Relaxed structures from a DFT study of these cases:
- tetrakis(dimethylamido)hafnium adsorbed on a full inhibitor layer of iodoethane (bound by EtI → C2H5* + I*; 2.7 per nm²) on bare Cu(111)
- the reaction Hf(NMe2)4 → C8H23HfN4* + H* (by C-H scission; Hf(NMe2)4 = tetrakis(dimethylamido)hafnium) at a full inhibitor layer of iodoethane (bound by EtI → C2H5* + I*; 2.7 per nm²) on bare Cu(111)
- the reaction [I]* + Hf(NMe2)4 → NMe2* + [I]Hf(NMe2)3 (Hf(NMe2)4 = tetrakis(dimethylamido)hafnium) at a full inhibitor layer of iodoethane (bound by EtI → C2H5* + I*; 2.7 per nm²) on bare Cu(111)
- the reaction Hf(NMe2)4 → Hf(NMe2)3* + NMe2* (Hf(NMe2)4 = tetrakis(dimethylamido)hafnium) at a full inhibitor layer of iodoethane (bound by EtI → C2H5* + I*; 2.7 per nm²) on bare Cu(111)
- tetrakis(dimethylamido)hafnium adsorbed on a full inhibitor layer of iodoethane (bound by EtI → C2H5* + I*; 2.7 per nm²), less one molecule per cell, on bare Cu(111)
- the reaction Hf(NMe2)4 → C8H23HfN4* + H* (by C-H scission; Hf(NMe2)4 = tetrakis(dimethylamido)hafnium) at a full inhibitor layer of iodoethane (bound by EtI → C2H5* + I*; 2.7 per nm²), less one molecule per cell, on bare Cu(111)
- the reaction Hf(NMe2)4 → Hf(NMe2)3* + NMe2* (Hf(NMe2)4 = tetrakis(dimethylamido)hafnium) at a full inhibitor layer of iodoethane (bound by EtI → C2H5* + I*; 2.7 per nm²), less one molecule per cell, on bare Cu(111)
- the reaction [I]* + Hf(NMe2)4 → NMe2* + [I]Hf(NMe2)3 (Hf(NMe2)4 = tetrakis(dimethylamido)hafnium) at a full inhibitor layer of iodoethane (bound by EtI → C2H5* + I*; 2.7 per nm²), less one molecule per cell, on bare Cu(111)

They can include metastable forms and reference structures, such as a clean host or a free molecule. Learned potentials proposed many of the starting structures, and made any amorphous part.

A slab (C16Cu108H44HfI4N4), relaxed in r2SCAN+rVV10 with the first 54 atoms held:
177
Lattice="13.0813 0 0 -6.5407 11.3288 0 0 0 30" pbc="T T F"
Cu 2.907 0 6
Cu 7.267 0 6
Cu 11.628 0 6
Cu 0.727 1.259 6
Cu 5.087 1.259 6
Cu 9.448 1.259 6
Cu -1.454 2.518 6
Cu 2.907 2.518 6
Cu 7.267 2.518 6
Cu 0.727 3.776 6
Cu 5.087 3.776 6
Cu 9.448 3.776 6
Cu -1.454 5.035 6
Cu 2.907 5.035 6
Cu 7.267 5.035 6
Cu -3.634 6.294 6
Cu 0.727 6.294 6
Cu 5.087 6.294 6
Cu -1.454 7.553 6
Cu 2.907 7.553 6
Cu 7.267 7.553 6
Cu -3.634 8.811 6
Cu 0.727 8.811 6
Cu 5.087 8.811 6
Cu -5.814 10.07 6
Cu -1.453 10.07 6
Cu 2.907 10.07 6
Cu 1.454 0 8.056
Cu 5.814 0 8.056
Cu 10.174 0 8.056
Cu -0.727 1.259 8.056
Cu 3.634 1.259 8.056
Cu 7.994 1.259 8.056
Cu 1.454 2.518 8.056
Cu 5.814 2.518 8.056
Cu 10.174 2.518 8.056
Cu -0.727 3.776 8.056
Cu 3.634 3.776 8.056
Cu 7.994 3.776 8.056
Cu -2.907 5.035 8.056
Cu 1.454 5.035 8.056
Cu 5.814 5.035 8.056
Cu -0.727 6.294 8.056
Cu 3.634 6.294 8.056
Cu 7.994 6.294 8.056
Cu -2.907 7.553 8.056
Cu 1.454 7.553 8.056
Cu 5.814 7.553 8.056
Cu -5.087 8.811 8.056
Cu -0.727 8.811 8.056
Cu 3.634 8.811 8.056
Cu -2.907 10.07 8.056
Cu 1.454 10.07 8.056
Cu 5.814 10.07 8.056
Cu 6.524 1.248 10.091
Cu 2.183 1.282 10.133
Cu 10.883 1.279 10.124
Cu -0.03 2.487 10.118
Cu 4.344 2.517 10.116
Cu 8.707 2.476 10.108
Cu 2.175 3.769 10.058
Cu 6.531 3.765 10.082
Cu 10.896 3.772 10.103
Cu -0.026 5.033 10.098
Cu 4.367 5.031 10.109
Cu 8.713 5.056 10.114
Cu -2.182 6.254 10.15
Cu 2.189 6.285 10.11
Cu 6.532 6.283 10.103
Cu -0.011 7.542 10.066
Cu 8.718 7.546 10.074
Cu 4.362 7.553 10.078
Cu -2.189 8.795 10.126
Cu 2.184 8.817 10.138
Cu 6.544 8.836 10.134
Cu -4.357 10.04 10.124
Cu -0.017 10.047 10.091
Cu 4.344 10.055 10.099
Cu -2.214 11.314 10.105
Cu 2.162 11.313 10.092
Cu 6.534 11.319 10.08
Cu 0.749 3.749 12.029
Cu 9.382 3.759 12.035
Cu 11.615 0.002 12.067
Cu 0.683 1.252 12.126
Cu 5.035 1.251 12.098
Cu 7.25 2.472 12.118
Cu 5.094 3.762 12.142
Cu 2.899 5.009 12.124
Cu 7.252 5.043 12.14
Cu 0.736 6.259 12.082
Cu 5.093 6.302 12.126
Cu -1.42 7.516 12.118
Cu 2.908 7.557 12.132
Cu 7.258 7.561 12.084
Cu 0.718 8.791 12.116
Cu 5.109 8.845 12.141
Cu -1.493 10.049 12.14
Cu 0.662 11.299 12.093
Cu 9.411 1.191 12.217
Cu 9.429 6.322 12.224
Cu -3.642 8.742 12.188
Cu -5.787 10.109 12.233
Cu 2.887 10.112 12.21
Cu -3.668 11.323 12.157
Cu 11.556 2.508 12.25
Cu 2.903 2.601 12.279
Cu -1.45 4.988 12.258
N -1.521 3.736 13.854
C -5.134 11.308 13.902
C 9.46 0.044 14.024
C -3.556 7.387 14.022
H 2.438 0.322 14.109
H 0.805 0.893 14.084
C 2.992 3.878 14.054
H 9.491 4.128 14.131
H 0.531 3.357 14.164
H 3.91 4.457 14.191
H 2.176 4.587 14.249
H -3.304 8.456 14.178
H 8.718 0.793 14.338
H 2.441 10.409 14.278
I 6.623 3.619 14.406
H -2.649 6.881 14.368
I 4.372 7.594 14.398
I 0.23 7.35 14.503
H 11.222 1.168 14.636
H 7.405 7.445 14.591
H 4.937 10.756 14.55
I -0.985 11.01 14.601
C -0.378 3.559 14.737
C 10.396 3.915 14.712
C 10.753 0.198 14.82
H 6.701 9.723 14.82
H 8.198 5.921 14.916
C 8.349 6.999 14.91
H 3.802 2.103 15.037
C -5.477 10.305 15.011
H -4.661 9.597 15.14
H 2.052 2.246 15.189
C 2.982 2.814 15.151
H 10.193 3.022 15.323
H -0.529 2.708 15.421
H -0.199 4.453 15.354
H -2.54 4.765 15.398
H 10.585 0.107 15.903
H 8.512 7.307 15.952
H -5.618 10.825 15.967
H 3.107 3.297 16.129
H 8.417 0.204 16.514
H 7.336 1.565 16.803
Hf 0.125 9.307 16.887
H 2.903 6.684 16.993
H 1.166 6.423 17.139
H -3.452 8.623 17.085
H -2.564 10.143 17.205
C 7.796 0.687 17.278
C 2.011 6.959 17.575
N 1.797 8.396 17.573
H 3.857 8.863 17.622
H -2.307 6.502 17.733
N -1.45 8.426 17.736
C -2.703 9.164 17.675
N 0.254 11.101 17.79
H 8.467 1.038 18.075
C 2.934 9.062 18.186
H 2.784 10.139 18.228
H 5.371 1.239 18.32
C -1.619 7.119 18.33
H -0.664 6.597 18.397
H 2.153 6.593 18.602
H -3.116 9.33 18.68
C 5.937 0.406 18.765
H 3.092 8.704 19.213
H -1.312 11.018 19.179
H -2.035 7.195 19.343
H 6.526 0.817 19.596

A slab (C16Cu108H44HfI4N4), relaxed in r2SCAN+rVV10 with the first 54 atoms held:
177
Lattice="13.0813 0 0 -6.5407 11.3288 0 0 0 30" pbc="T T F"
Cu 2.907 0 6
Cu 7.267 0 6
Cu 11.628 0 6
Cu 0.727 1.259 6
Cu 5.087 1.259 6
Cu 9.448 1.259 6
Cu -1.454 2.518 6
Cu 2.907 2.518 6
Cu 7.267 2.518 6
Cu 0.727 3.776 6
Cu 5.087 3.776 6
Cu 9.448 3.776 6
Cu -1.454 5.035 6
Cu 2.907 5.035 6
Cu 7.267 5.035 6
Cu -3.634 6.294 6
Cu 0.727 6.294 6
Cu 5.087 6.294 6
Cu -1.454 7.553 6
Cu 2.907 7.553 6
Cu 7.267 7.553 6
Cu -3.634 8.811 6
Cu 0.727 8.811 6
Cu 5.087 8.811 6
Cu -5.814 10.07 6
Cu -1.453 10.07 6
Cu 2.907 10.07 6
Cu 1.454 0 8.056
Cu 5.814 0 8.056
Cu 10.174 0 8.056
Cu -0.727 1.259 8.056
Cu 3.634 1.259 8.056
Cu 7.994 1.259 8.056
Cu 1.454 2.518 8.056
Cu 5.814 2.518 8.056
Cu 10.174 2.518 8.056
Cu -0.727 3.776 8.056
Cu 3.634 3.776 8.056
Cu 7.994 3.776 8.056
Cu -2.907 5.035 8.056
Cu 1.454 5.035 8.056
Cu 5.814 5.035 8.056
Cu -0.727 6.294 8.056
Cu 3.634 6.294 8.056
Cu 7.994 6.294 8.056
Cu -2.907 7.553 8.056
Cu 1.454 7.553 8.056
Cu 5.814 7.553 8.056
Cu -5.087 8.811 8.056
Cu -0.727 8.811 8.056
Cu 3.634 8.811 8.056
Cu -2.907 10.07 8.056
Cu 1.454 10.07 8.056
Cu 5.814 10.07 8.056
Cu 6.537 1.236 10.128
Cu 10.894 1.273 10.132
Cu -0.026 2.473 10.141
Cu 4.342 2.509 10.131
Cu 8.697 2.494 10.088
Cu 2.176 3.762 10.063
Cu 6.525 3.764 10.08
Cu 10.901 3.766 10.1
Cu -0.026 5.017 10.092
Cu 4.367 5.031 10.106
Cu 8.705 5.05 10.096
Cu 2.184 6.277 10.098
Cu 6.536 6.299 10.121
Cu -0.012 7.543 10.062
Cu 4.359 7.551 10.075
Cu 8.718 7.551 10.065
Cu -2.191 8.794 10.115
Cu 2.177 8.802 10.11
Cu 6.543 8.821 10.146
Cu -4.363 10.062 10.125
Cu -0.006 10.066 10.11
Cu 4.344 10.059 10.118
Cu -2.191 11.325 10.068
Cu 2.176 11.314 10.069
Cu 6.544 11.32 10.068
Cu 2.177 1.284 10.162
Cu -2.18 6.257 10.155
Cu 0.745 3.737 12.039
Cu 9.378 3.772 12.03
Cu 2.938 0.018 12.108
Cu 11.63 0.007 12.09
Cu 5.089 1.249 12.115
Cu 9.418 1.235 12.127
Cu 7.253 2.498 12.141
Cu 5.087 3.766 12.139
Cu 2.892 5.013 12.106
Cu 7.246 5.042 12.132
Cu 0.714 6.252 12.066
Cu 5.097 6.314 12.128
Cu -1.431 7.523 12.128
Cu 2.87 7.533 12.111
Cu 0.703 8.77 12.1
Cu 5.079 8.82 12.149
Cu -1.458 10.054 12.101
Cu 0.708 1.218 12.215
Cu 9.412 6.312 12.16
Cu 7.303 7.574 12.156
Cu -3.667 8.781 12.151
Cu -5.845 10.127 12.199
Cu 2.887 10.092 12.168
Cu 0.772 11.305 12.191
Cu 11.547 2.51 12.277
Cu 2.901 2.594 12.331
Cu -1.457 4.996 12.253
N -1.54 3.766 13.864
C -4.057 7.541 13.922
C 1.974 10.983 13.952
C -5.926 11.277 14
C 2.894 3.905 14.055
H 1.273 0.796 14.244
H 0.485 3.268 14.162
H 9.466 4.117 14.177
H 3.793 4.52 14.171
H 2.058 4.61 14.162
H -3.399 6.684 14.16
H -3.426 8.406 14.191
H 2.521 10.053 14.187
H 9.962 1.275 14.316
H -5.292 10.412 14.258
H 0.952 10.761 14.292
I 6.547 3.754 14.426
I 4.164 7.554 14.399
I -2.073 11.071 14.506
I -0.166 7.607 14.599
C -0.378 3.625 14.731
C 10.403 4.025 14.736
H 7.192 6.631 14.696
H 5.26 10.468 14.735
C 9.088 0.802 14.78
H 11.897 0.897 14.755
H 7.194 8.386 14.774
H 8.348 1.588 14.928
C 7.826 7.501 14.867
C 5.931 11.312 14.908
H 2.065 2.239 15.249
H -0.106 4.574 15.216
H 3.813 2.417 15.34
C 2.877 2.969 15.261
H -2.54 4.964 15.296
H -0.567 2.886 15.524
H 10.27 3.22 15.474
H 9.422 0.455 15.767
H 8.176 7.452 15.905
H 6.225 11.286 15.967
H 2.766 3.561 16.179
H 7.009 0.675 16.631
H -4.054 10.687 16.646
H 0.916 10.294 16.696
Hf -1.514 9.078 16.894
H -5.324 9.478 16.872
H -1.597 6.14 17.134
C -4.419 9.908 17.32
C 0.467 11.116 17.277
H 0.102 5.797 17.469
N -3.409 8.884 17.553
N -0.876 10.779 17.708
H 4.939 1.425 17.77
C -0.789 6.314 17.853
N -0.546 7.732 18.041
H 8.261 7.412 18.111
H 1.134 11.305 18.13
H -4.713 10.385 18.266
C 5.015 0.532 18.408
C -3.91 7.895 18.492
H 4.01 0.239 18.713
H -3.167 7.124 18.684
H 1.458 7.517 18.67
H -1.077 5.834 18.799
C 0.508 7.956 19.009
H 0.657 9.023 19.172
H 5.577 0.816 19.308
H -4.169 8.364 19.452
H 0.261 7.495 19.975

A slab (C10Cu108H26I3N), relaxed in r2SCAN+rVV10 with the first 54 atoms held:
148
Lattice="13.0813 0 0 -6.5407 11.3288 0 0 0 30" pbc="T T F"
Cu 2.907 0 6
Cu 7.267 0 6
Cu 11.628 0 6
Cu 0.727 1.259 6
Cu 5.087 1.259 6
Cu 9.448 1.259 6
Cu -1.454 2.518 6
Cu 2.907 2.518 6
Cu 7.267 2.518 6
Cu 0.727 3.776 6
Cu 5.087 3.776 6
Cu 9.448 3.776 6
Cu -1.454 5.035 6
Cu 2.907 5.035 6
Cu 7.267 5.035 6
Cu -3.634 6.294 6
Cu 0.727 6.294 6
Cu 5.087 6.294 6
Cu -1.454 7.553 6
Cu 2.907 7.553 6
Cu 7.267 7.553 6
Cu -3.634 8.811 6
Cu 0.727 8.811 6
Cu 5.087 8.811 6
Cu -5.814 10.07 6
Cu -1.453 10.07 6
Cu 2.907 10.07 6
Cu 1.454 0 8.056
Cu 5.814 0 8.056
Cu 10.174 0 8.056
Cu -0.727 1.259 8.056
Cu 3.634 1.259 8.056
Cu 7.994 1.259 8.056
Cu 1.454 2.518 8.056
Cu 5.814 2.518 8.056
Cu 10.174 2.518 8.056
Cu -0.727 3.776 8.056
Cu 3.634 3.776 8.056
Cu 7.994 3.776 8.056
Cu -2.907 5.035 8.056
Cu 1.454 5.035 8.056
Cu 5.814 5.035 8.056
Cu -0.727 6.294 8.056
Cu 3.634 6.294 8.056
Cu 7.994 6.294 8.056
Cu -2.907 7.553 8.056
Cu 1.454 7.553 8.056
Cu 5.814 7.553 8.056
Cu -5.087 8.811 8.056
Cu -0.727 8.811 8.056
Cu 3.634 8.811 8.056
Cu -2.907 10.07 8.056
Cu 1.454 10.07 8.056
Cu 5.814 10.07 8.056
Cu 2.189 1.246 10.099
Cu 10.895 1.246 10.079
Cu 6.549 1.265 10.072
Cu -0.006 2.525 10.076
Cu 4.344 2.518 10.108
Cu 8.73 2.5 10.12
Cu 6.525 3.768 10.119
Cu 10.889 3.788 10.125
Cu -0.001 5.026 10.073
Cu 4.354 5.024 10.073
Cu 8.708 5.016 10.076
Cu -2.168 6.291 10.13
Cu 2.172 6.259 10.142
Cu 6.54 6.281 10.129
Cu -0.009 7.529 10.122
Cu 4.346 7.543 10.112
Cu 8.703 7.555 10.103
Cu -2.195 8.797 10.071
Cu 2.169 8.796 10.069
Cu 6.531 8.801 10.083
Cu -0.022 10.046 10.09
Cu 4.356 10.058 10.125
Cu -2.199 11.296 10.116
Cu 2.187 11.317 10.093
Cu 6.501 11.302 10.112
Cu 2.181 3.749 10.166
Cu -4.371 10.084 10.15
Cu 5.147 1.234 12.039
Cu 0.658 1.266 12.031
Cu 7.268 2.489 12.146
Cu 11.607 2.511 12.083
Cu 9.481 3.797 12.145
Cu 7.274 5.05 12.146
Cu -3.634 6.293 12.083
Cu 5.074 6.268 12.118
Cu 2.887 7.52 12.135
Cu -3.64 8.808 12.125
Cu 0.719 8.794 12.095
Cu 5.062 8.782 12.129
Cu 2.872 10.039 12.111
Cu 7.239 10.096 12.141
Cu 0.714 11.319 12.059
Cu 9.465 1.237 12.172
Cu 2.888 2.456 12.229
Cu 0.685 3.772 12.15
Cu 5.068 3.782 12.161
Cu 2.975 5.001 12.208
Cu -1.414 5.053 12.205
Cu 0.697 6.244 12.162
Cu 7.275 7.543 12.163
Cu -1.507 7.601 12.194
Cu -1.481 10.034 12.17
Cu -3.654 11.324 12.246
Cu 11.559 0.035 12.262
N 2.959 1.208 13.836
C 0.056 5.057 13.935
C 10.523 0.668 14.015
C 4.061 4.585 13.984
C -1.705 8.828 13.966
H 9.46 0.96 14.133
H 0.861 1.31 14.114
H 5.071 1.146 14.156
H 4.658 3.672 14.157
H 0.579 4.111 14.177
H 0.794 5.83 14.213
H -1.155 9.762 14.19
H 3.053 4.287 14.317
H -0.973 8.064 14.263
I 7.997 3.787 14.401
I 2.046 8.76 14.391
I 6.437 8.972 14.387
H 3.988 10.968 14.382
H -1.356 2.467 14.474
H 5.634 5.945 14.645
C 4.123 1.141 14.717
C 1.787 1.269 14.702
H -1.942 4.478 14.678
H -3.491 7.819 14.731
H -3.628 9.569 14.682
H -1.588 6.185 14.838
H 4.009 6.594 14.841
C 11.37 1.541 14.941
C -1.142 5.191 14.888
C 4.604 5.682 14.894
C -2.932 8.748 14.869
H 4.108 0.226 15.326
H 12.25 0.991 15.276
H 1.809 2.163 15.345
H 1.715 0.385 15.354
H 4.149 1.997 15.407
H 10.803 1.834 15.831
H -0.824 5.025 15.925
H 4.606 5.348 15.939
H -2.639 8.8 15.925

A molecule (C6H18HfIN3), relaxed in r2SCAN+rVV10:
29
C6H18HfIN3
I 0.435 1.809 -3.012
Hf 0.094 0.39 -0.653
C 2.193 -1.536 -1.19
N 0.788 -1.48 -0.825
C 0.186 -2.788 -0.71
H 2.342 -2.023 -2.163
H 2.616 -0.526 -1.271
H 2.785 -2.08 -0.441
H -0.865 -2.699 -0.433
H 0.688 -3.393 0.057
H 0.247 -3.344 -1.656
C 0.646 2.635 1.095
N 1.067 1.264 0.862
C 2.135 0.849 1.742
H -0.163 2.916 0.407
H 1.466 3.346 0.93
H 0.271 2.775 2.117
H 2.415 -0.185 1.537
H 3.027 1.479 1.618
H 1.832 0.915 2.796
C -2.607 0.73 0.99
N -1.84 0.279 -0.148
C -2.662 -0.342 -1.172
H -1.951 1.188 1.731
H -3.366 1.468 0.697
H -3.132 -0.105 1.473
H -2.048 -0.667 -2.022
H -3.185 -1.229 -0.788
H -3.414 0.353 -1.568

A slab (C14Cu108H39HfI3N4), relaxed in r2SCAN+rVV10 with the first 54 atoms held:
169
Lattice="13.0813 0 0 -6.5407 11.3288 0 0 0 27.5" pbc="T T F"
Cu 2.907 0 6
Cu 7.267 0 6
Cu 11.628 0 6
Cu 0.727 1.259 6
Cu 5.087 1.259 6
Cu 9.448 1.259 6
Cu -1.454 2.518 6
Cu 2.907 2.518 6
Cu 7.267 2.518 6
Cu 0.727 3.776 6
Cu 5.087 3.776 6
Cu 9.448 3.776 6
Cu -1.454 5.035 6
Cu 2.907 5.035 6
Cu 7.267 5.035 6
Cu -3.634 6.294 6
Cu 0.727 6.294 6
Cu 5.087 6.294 6
Cu -1.454 7.553 6
Cu 2.907 7.553 6
Cu 7.267 7.553 6
Cu -3.634 8.811 6
Cu 0.727 8.811 6
Cu 5.087 8.811 6
Cu -5.814 10.07 6
Cu -1.453 10.07 6
Cu 2.907 10.07 6
Cu 1.454 0 8.055
Cu 5.814 0 8.055
Cu 10.174 0 8.055
Cu -0.727 1.259 8.055
Cu 3.634 1.259 8.055
Cu 7.994 1.259 8.055
Cu 1.454 2.518 8.055
Cu 5.814 2.518 8.055
Cu 10.174 2.518 8.055
Cu -0.727 3.776 8.055
Cu 3.634 3.776 8.055
Cu 7.994 3.776 8.055
Cu -2.907 5.035 8.055
Cu 1.454 5.035 8.055
Cu 5.814 5.035 8.055
Cu -0.727 6.294 8.055
Cu 3.634 6.294 8.055
Cu 7.994 6.294 8.055
Cu -2.907 7.553 8.055
Cu 1.454 7.553 8.055
Cu 5.814 7.553 8.055
Cu -5.087 8.811 8.055
Cu -0.727 8.811 8.055
Cu 3.634 8.811 8.055
Cu -2.907 10.07 8.055
Cu 1.454 10.07 8.055
Cu 5.814 10.07 8.055
Cu 6.531 1.242 10.081
Cu 10.901 1.242 10.084
Cu 2.201 1.258 10.137
Cu -0.005 2.505 10.063
Cu 4.356 2.493 10.111
Cu 8.728 2.482 10.106
Cu 2.17 3.763 10.086
Cu 6.505 3.764 10.109
Cu 10.894 3.771 10.077
Cu -0.002 5.046 10.11
Cu 4.35 5.032 10.108
Cu 8.71 5.024 10.072
Cu -2.183 6.283 10.079
Cu 2.18 6.271 10.131
Cu 6.534 6.29 10.082
Cu 0.007 7.547 10.094
Cu 4.342 7.543 10.109
Cu 8.71 7.558 10.127
Cu -2.192 8.816 10.127
Cu 2.189 8.819 10.133
Cu 6.544 8.799 10.11
Cu 0.002 10.047 10.108
Cu 4.364 10.046 10.111
Cu -4.367 10.066 10.08
Cu -2.189 11.314 10.108
Cu 2.169 11.318 10.112
Cu 6.518 11.298 10.136
Cu 7.288 0.002 12.115
Cu 5.081 1.243 12.135
Cu 0.7 1.285 12.082
Cu -1.453 2.543 12.088
Cu 7.276 2.512 12.087
Cu 0.678 3.756 12.093
Cu 9.452 3.772 12.099
Cu -1.487 5.022 12.136
Cu 7.278 5.001 12.092
Cu 5.085 6.248 12.111
Cu 9.448 6.271 12.102
Cu -1.49 7.527 12.091
Cu 0.726 8.802 12.148
Cu 5.102 8.801 12.135
Cu -1.448 10.028 12.15
Cu 11.607 0.012 12.203
Cu 9.477 1.271 12.178
Cu 2.899 2.535 12.218
Cu 5.077 3.735 12.171
Cu 2.882 4.976 12.164
Cu 0.681 6.239 12.17
Cu 2.912 7.537 12.154
Cu 7.286 7.499 12.155
Cu -3.67 8.845 12.205
Cu -5.803 10.067 12.163
Cu 2.951 10.09 12.18
Cu -3.655 11.314 12.161
C 10.155 0.045 13.924
C 3.6 3.79 13.926
C -4.329 9.978 13.933
H 9.491 0.903 14.163
H 4.673 3.821 14.197
H 3.255 4.813 14.167
H -5.395 10.099 14.197
H -3.883 10.954 14.198
H 3.019 10.503 14.253
I 5.916 0.018 14.393
I 5.711 7.449 14.395
I 1.376 7.481 14.407
H 12.095 0.927 14.491
H -2.311 5.477 14.538
H 7.154 2.921 14.615
H 8.802 3.57 14.647
H 1.818 2.788 14.717
H -0.65 3.602 14.68
H 7.419 4.676 14.675
H -4.193 7.94 14.728
H -2.652 8.804 14.733
C 11.394 0.153 14.825
H 3.287 1.812 14.818
C 2.896 2.829 14.894
C -3.73 8.919 14.875
H 5.396 10.535 14.871
C 7.792 3.707 15.059
C -2.29 5.5 15.65
H 11.09 0.429 15.842
C -0.694 3.723 15.783
H 3.049 3.159 15.93
H -1.552 6.265 15.936
H -3.896 9.207 15.921
H 0.113 4.424 16.048
H -3.281 5.849 15.975
H -0.471 2.752 16.232
N -1.983 4.202 16.206
N 7.804 3.652 16.499
H 5.795 3.05 16.731
H 6.048 4.804 16.758
H 8.082 0.646 16.956
H 2.899 10.838 17.021
C 6.486 3.841 17.062
Hf 9.618 3.432 17.389
C 8.94 0.333 17.555
N 9.831 1.45 17.78
H 11.61 0.328 18.09
H 6.528 3.819 18.153
H 2.024 11.245 18.503
C 10.981 1.083 18.586
H -2.461 6.119 18.551
H 11.615 1.958 18.781
N 9.586 4.4 19.178
C -2.948 5.714 19.442
H 10.681 0.673 19.561
H 9.353 6.427 19.75
H 8.583 2.826 20.143
H -2.198 5.686 20.247
C 8.969 3.827 20.356
H 8.129 4.44 20.716
H 9.685 3.738 21.187

A slab (C14Cu108H39HfI3N4), relaxed in r2SCAN+rVV10 with the first 54 atoms held:
169
Lattice="13.0813 0 0 -6.5407 11.3288 0 0 0 27.5" pbc="T T F"
Cu 2.907 0 6
Cu 7.267 0 6
Cu 11.628 0 6
Cu 0.727 1.259 6
Cu 5.087 1.259 6
Cu 9.448 1.259 6
Cu -1.454 2.518 6
Cu 2.907 2.518 6
Cu 7.267 2.518 6
Cu 0.727 3.776 6
Cu 5.087 3.776 6
Cu 9.448 3.776 6
Cu -1.454 5.035 6
Cu 2.907 5.035 6
Cu 7.267 5.035 6
Cu -3.634 6.294 6
Cu 0.727 6.294 6
Cu 5.087 6.294 6
Cu -1.454 7.553 6
Cu 2.907 7.553 6
Cu 7.267 7.553 6
Cu -3.634 8.811 6
Cu 0.727 8.811 6
Cu 5.087 8.811 6
Cu -5.814 10.07 6
Cu -1.453 10.07 6
Cu 2.907 10.07 6
Cu 1.454 0 8.055
Cu 5.814 0 8.055
Cu 10.174 0 8.055
Cu -0.727 1.259 8.055
Cu 3.634 1.259 8.055
Cu 7.994 1.259 8.055
Cu 1.454 2.518 8.055
Cu 5.814 2.518 8.055
Cu 10.174 2.518 8.055
Cu -0.727 3.776 8.055
Cu 3.634 3.776 8.055
Cu 7.994 3.776 8.055
Cu -2.907 5.035 8.055
Cu 1.454 5.035 8.055
Cu 5.814 5.035 8.055
Cu -0.727 6.294 8.055
Cu 3.634 6.294 8.055
Cu 7.994 6.294 8.055
Cu -2.907 7.553 8.055
Cu 1.454 7.553 8.055
Cu 5.814 7.553 8.055
Cu -5.087 8.811 8.055
Cu -0.727 8.811 8.055
Cu 3.634 8.811 8.055
Cu -2.907 10.07 8.055
Cu 1.454 10.07 8.055
Cu 5.814 10.07 8.055
Cu 6.531 1.242 10.082
Cu 10.9 1.243 10.084
Cu 2.2 1.257 10.136
Cu -0.007 2.504 10.064
Cu 4.356 2.492 10.111
Cu 8.728 2.482 10.108
Cu 2.169 3.763 10.086
Cu 6.503 3.763 10.11
Cu 10.893 3.77 10.078
Cu -0.003 5.045 10.11
Cu 4.349 5.031 10.108
Cu 8.709 5.023 10.073
Cu -2.183 6.282 10.08
Cu 2.179 6.27 10.132
Cu 6.533 6.289 10.082
Cu 0.006 7.547 10.094
Cu 4.34 7.542 10.109
Cu 8.709 7.557 10.128
Cu -2.193 8.815 10.127
Cu 2.188 8.818 10.134
Cu 6.543 8.798 10.11
Cu 0.001 10.047 10.109
Cu 4.363 10.046 10.11
Cu -4.367 10.065 10.08
Cu -2.19 11.313 10.108
Cu 2.169 11.318 10.112
Cu 6.518 11.298 10.135
Cu 7.287 0.001 12.117
Cu 5.08 1.243 12.135
Cu 0.699 1.283 12.083
Cu -1.455 2.542 12.091
Cu 7.276 2.513 12.09
Cu 0.676 3.754 12.095
Cu 9.451 3.772 12.102
Cu -1.488 5.021 12.138
Cu 7.277 5.002 12.09
Cu 5.083 6.248 12.112
Cu 9.447 6.27 12.104
Cu -1.491 7.526 12.093
Cu 0.725 8.801 12.15
Cu 5.101 8.8 12.134
Cu -1.449 10.027 12.148
Cu 11.606 0.011 12.2
Cu 9.477 1.27 12.181
Cu 2.897 2.532 12.214
Cu 5.074 3.734 12.173
Cu 2.882 4.974 12.168
Cu 0.679 6.237 12.17
Cu 2.909 7.536 12.155
Cu 7.284 7.498 12.156
Cu -3.671 8.844 12.205
Cu -5.804 10.066 12.161
Cu 2.949 10.088 12.178
Cu -3.656 11.313 12.159
C 10.16 0.042 13.924
C 3.605 3.801 13.928
C -4.329 9.983 13.93
H 9.493 0.894 14.171
H 4.678 3.826 14.198
H 3.265 4.825 14.173
H -5.395 10.102 14.197
H 3.03 10.494 14.248
H -3.884 10.959 14.196
I 5.907 0.015 14.393
I 1.363 7.474 14.41
I 5.705 7.45 14.396
H 12.083 0.945 14.502
H 7.147 2.92 14.58
H -2.324 5.463 14.612
H 1.815 2.82 14.724
H -0.652 3.598 14.714
H 8.787 3.585 14.651
H 7.392 4.675 14.715
H -4.193 7.945 14.729
H -2.652 8.808 14.726
C 11.403 0.147 14.819
H 3.266 1.815 14.795
H 5.424 10.539 14.833
C 2.896 2.838 14.89
C -3.729 8.924 14.871
C 7.773 3.695 15.062
C -2.31 5.456 15.723
H 11.1 0.383 15.846
C -0.707 3.683 15.819
H 3.067 3.15 15.928
H -3.89 9.216 15.917
H -1.575 6.213 16.036
H 0.094 4.379 16.116
H -3.302 5.795 16.054
H -0.484 2.7 16.24
N -2.001 4.144 16.247
N 7.776 3.578 16.498
H 5.77 2.954 16.693
H 8.085 0.577 16.836
H 6.011 4.708 16.791
H 2.883 10.75 16.946
C 6.453 3.736 17.059
Hf 9.589 3.341 17.39
C 8.912 0.246 17.467
N 9.808 1.349 17.743
H 11.552 0.192 18.106
H 6.487 3.671 18.149
H 1.95 11.153 18.393
C 10.916 0.95 18.59
H 11.554 1.809 18.828
H -2.289 5.898 18.753
N 9.573 4.253 19.206
H 10.569 0.525 19.543
C -2.849 5.48 19.593
H -3.569 6.24 19.93
H 8.365 2.726 20.001
C 8.833 3.668 20.306
H -2.14 5.317 20.419
H 8.036 4.336 20.665
H 9.486 3.448 21.165
